Relaxed surfaces of AsZr6B4N3 (P-6m2)

Miller indices refer to the conventional cell with roughly a = 3.2 Å, c = 19.2 Å. A slab's termination, or an adsorbate's site, needn't be the most stable one. Unless it was free, the lattice is the bulk crystal's, which may come from another functional.

A (0001) slab (2 As, 8 B, 6 N and 12 Zr atoms), relaxed in r2SCAN:
28
Lattice="3.2532 0 0 0 5.6347 0 0 0 33.9075" pbc="T T F"
As 1.627 4.625 7.419
Zr 1.627 2.86 9.454
Zr 0 5.626 9.467
B 1.627 0.943 11.122
B 0 1.89 11.115
B 0 3.76 11.151
B 1.627 4.697 11.152
Zr 0 0.01 12.886
Zr 1.627 2.816 12.885
N 0 1.883 14.304
N 1.627 4.701 14.309
Zr 1.627 0.939 15.508
Zr 0 3.753 15.515
N 0 0.002 16.949
N 1.627 2.819 16.959
Zr 1.627 0.935 18.393
Zr 0 3.757 18.4
N 0 1.883 19.599
N 1.627 4.701 19.603
Zr 1.627 2.827 21.021
Zr 0 5.633 21.022
B 1.627 0.943 22.756
B 0 1.879 22.756
B 0 3.76 22.785
B 1.627 4.707 22.792
Zr 1.627 2.809 24.44
Zr 0 0.043 24.453
As 0 1.807 26.489

A (0001) slab with N3Zr4 beyond the crystal's formula (1 As, 4 B, 6 N and 10 Zr atoms), relaxed in r2SCAN:
21
Lattice="3.2532 0 0 -1.6266 2.8173 0 0 0 42.009" pbc="T T F"
Zr 0 0 7.576
N 0 1.878 8.858
Zr 1.627 0.939 10.097
N 0 0 11.574
Zr 1.627 0.939 13.011
N 0 1.878 14.19
Zr 0 0 15.595
B 0 1.878 17.35
B 1.627 0.939 17.37
Zr 0 0 19.045
As 0 1.878 21.004
Zr 0 0 22.964
B 1.627 0.939 24.639
B 0 1.878 24.659
Zr 0 0 26.414
N 0 1.878 27.819
Zr 1.627 0.939 28.998
N 0 0 30.435
Zr 1.627 0.939 31.912
N 0 1.878 33.151
Zr 0 0 34.433
